Relaxed surfaces of InGeTe3 (R-3)

Miller indices refer to the conventional cell with roughly a = 7.1 Å, c = 21.1 Å. A slab's termination, or an adsorbate's site, needn't be the most stable one. Unless it was free, the lattice is the bulk crystal's, which may come from another functional.

A (0001) slab (6 Ge, 6 In and 18 Te atoms), relaxed in r2SCAN+rVV10 with the first 10 atoms held:
30
Lattice="7.1441 0 0 -3.572 6.1869 0 0 0 32.5383" pbc="T T F"
Te 2.325 0.084 14.368
Te 5.909 1.972 14.368
Te 2.482 4.132 14.368
Ge 0 4.125 15.064
In 0 0 16.273
In 3.572 2.062 16.265
Ge 0 4.125 17.474
Te 4.807 0.091 18.17
Te 1.247 1.979 18.17
Te 4.662 4.118 18.17
Te 2.479 0.003 7.168
Te 5.902 2.145 7.168
Te 2.336 4.039 7.168
Ge 0 0 7.871
In 3.572 2.062 9.068
In 0 4.125 9.06
Ge 0 0 10.28
Te 1.237 2.155 10.967
Te -2.324 4.039 10.967
Te 1.088 6.181 10.967
Te -1.088 2.069 21.571
Te 2.324 4.211 21.571
Te -1.237 6.095 21.571
Ge 3.572 2.062 22.258
In 0 0 23.47
In 0 4.125 23.479
Ge 3.572 2.062 24.667
Te 1.093 2.059 25.37
Te -2.336 4.211 25.37
Te 1.242 6.104 25.37
